Relaxed point defects in TbScSb2Ni2 (P-4m2)

Each is one defect in a periodic cell, named by the atoms that it adds and removes. Nearby atoms may have rearranged, and its site needn't be the most stable one. Unless it was free, the lattice is the bulk crystal's, which may come from another functional.

One interstitial H atom (HNi4Sb4Sc2Tb2, net moment 0.8 μB), relaxed in r2SCAN with the lattice free:
13
Lattice="-4.492 -4.336 0.173 4.248 0 6.1567 -8.4962 8.6718 -12.3134" pbc="T T T"
Tb -12.814 4.457 -12.103
Sb -8.692 4.299 -9.125
Sb -6.033 6.425 -6.448
Ni -4.334 6.425 -4.577
Ni -4.611 2.089 -4.293
Sc -2.229 6.425 -3.139
Ni -2.126 4.199 -1.608
Sb -2.286 2.089 0.047
Tb -4.318 -0.279 0.21
H -3.532 -2.247 1.25
Sc 2.058 2.089 2.984
Sb -0.196 -0.121 3.188
Ni 2.122 -0.021 4.549
